Relaxed crystal structures

MgGa5N6 (P31m), relaxed in r2SCAN:
{"group": "P31m", "cell": {"a": 5.561, "c": 5.209}, "sites": [["Mg", "1a", 0, 0, 0], ["Ga", "2b", "1/3", "2/3", 0.0026], ["Ga", "3c", 0.3343, 0, 0.5064], ["N", "1a", 0, 0, 0.4001], ["N", "2b", "1/3", "2/3", 0.3788], ["N", "3c", 0.3519, 0, 0.877]]}

LiGa4GeO8 (F-43m), relaxed in r2SCAN:
{"group": "F-43m", "cell": {"a": 8.348}, "sites": [["Li", "4a", 0, 0, 0], ["Ge", "4c", 0.25, 0.25, 0.25], ["Ga", "16e", 0.6298, 0.6298, 0.6298], ["O", "16e", 0.3856, 0.3856, 0.3856], ["O", "16e", 0.8641, 0.8641, 0.8641]]}

TlMgGa4O8 (F-43m), relaxed in r2SCAN:
{"group": "F-43m", "cell": {"a": 8.604}, "sites": [["Mg", "4a", 0, 0, 0], ["Tl", "4c", 0.25, 0.25, 0.25], ["Ga", "16e", 0.6261, 0.6261, 0.6261], ["O", "16e", 0.396, 0.396, 0.396], ["O", "16e", 0.8623, 0.8623, 0.8623]]}

KGa2F6 (F-43m), relaxed in r2SCAN:
{"group": "F-43m", "cell": {"a": 8.012}, "sites": [["K", "4c", 0.25, 0.25, 0.25], ["Ga", "4a", 0, 0, 0], ["Ga", "4b", 0.5, 0.5, 0.5], ["F", "24f", 0.2413, 0, 0]]}

CsGa3F9 (P6/mmm), relaxed in r2SCAN:
{"group": "P6/mmm", "cell": {"a": 7.484, "c": 3.895}, "sites": [["Cs", "1b", 0, 0, 0.5], ["Ga", "3f", 0.5, 0, 0], ["F", "3g", 0.5, 0, 0.5], ["F", "6l", 0.2064, 0.4128, 0]]}

LiGa2F6 (P42/mnm), relaxed in r2SCAN:
{"group": "P4_2/mnm", "cell": {"a": 4.703, "c": 9.256}, "sites": [["Li", "2a", 0, 0, 0], ["Ga", "4e", 0, 0, 0.3321], ["F", "4f", 0.3087, 0.3087, 0], ["F", "8j", 0.2987, 0.2987, 0.3283]]}

CsGa2F6 (Fd-3m), relaxed in r2SCAN:
{"group": "Fd-3m", "origin": 2, "cell": {"a": 10.525}, "sites": [["Cs", "8b", 0.375, 0.375, 0.375], ["Ga", "16c", 0, 0, 0], ["F", "48f", 0.3158, 0.125, 0.125]]}

Na2ZnGa3F12 (P-1), relaxed in r2SCAN:
{"group": "P-1", "cell": {"a": 6.716, "b": 6.64, "c": 6.692, "alpha": 109.87, "beta": 110.25, "gamma": 108.23}, "sites": [["Na", "1a", 0, 0, 0], ["Na", "1g", 0, 0.5, 0.5], ["Zn", "1h", 0.5, 0.5, 0.5], ["Ga", "1d", 0.5, 0, 0], ["Ga", "1c", 0, 0.5, 0], ["Ga", "1b", 0, 0, 0.5], ["F", "2i", 0.5832, 0.2705, 0.2935], ["F", "2i", 0.2495, 0.4552, 0.1863], ["F", "2i", 0.2002, 0.2121, 0.4326], ["F", "2i", 0.0265, 0.7229, 0.3026], ["F", "2i", 0.2696, 0.0701, 0.8008], ["F", "2i", 0.7792, 0.2179, -0.0006]]}

Na2MgGa3F12 (P-1), relaxed in r2SCAN:
{"group": "P-1", "cell": {"a": 6.669, "b": 6.652, "c": 6.674, "alpha": 110.11, "beta": 109.89, "gamma": 108.46}, "sites": [["Na", "1a", 0, 0, 0], ["Na", "1g", 0, 0.5, 0.5], ["Mg", "1h", 0.5, 0.5, 0.5], ["Ga", "1d", 0.5, 0, 0], ["Ga", "1c", 0, 0.5, 0], ["Ga", "1b", 0, 0, 0.5], ["F", "2i", 0.5805, 0.2741, 0.2943], ["F", "2i", 0.2519, 0.4588, 0.1941], ["F", "2i", 0.2107, 0.217, 0.4347], ["F", "2i", 0.0224, 0.7182, 0.2986], ["F", "2i", 0.268, 0.0654, 0.8035], ["F", "2i", 0.777, 0.2167, -0.0045]]}

K2MgGa3F12 (Pn-3m), relaxed in r2SCAN:
{"group": "Pn-3m", "origin": 2, "cell": {"a": 7.886}, "sites": [["K", "4b", 0, 0, 0], ["Mg", "2a", 0.25, 0.25, 0.25], ["Ga", "6d", 0.25, 0.75, 0.75], ["F", "12f", 0.5, 0.25, 0.75], ["F", "12g", 0.5052, 0.25, 0.25]]}

LiGa4GeO8 (R3m), relaxed in r2SCAN:
{"group": "R3m", "cell": {"a": 5.858, "c": 14.425}, "sites": [["Ga", "3a", 0, 0, 0], ["Ge", "3a", 0, 0, 0.2396], ["Li", "3a", 0, 0, 0.6201], ["Ga", "9b", 0.1677, 0.3354, 0.4521], ["O", "3a", 0, 0, 0.3819], ["O", "9b", 0.8392, 0.6784, 0.5282], ["O", "3a", 0, 0, 0.8647], ["O", "9b", 0.1588, 0.3176, 0.7097]]}

ZnGa4N5 (I-4), relaxed in r2SCAN:
{"group": "I-4", "cell": {"a": 7.126, "c": 4.516}, "sites": [["Zn", "2a", 0, 0, 0], ["Ga", "8g", 0.2002, 0.3993, 0.001], ["N", "2d", 0, 0.5, 0.75], ["N", "8g", 0.1028, 0.2048, 0.258]]}
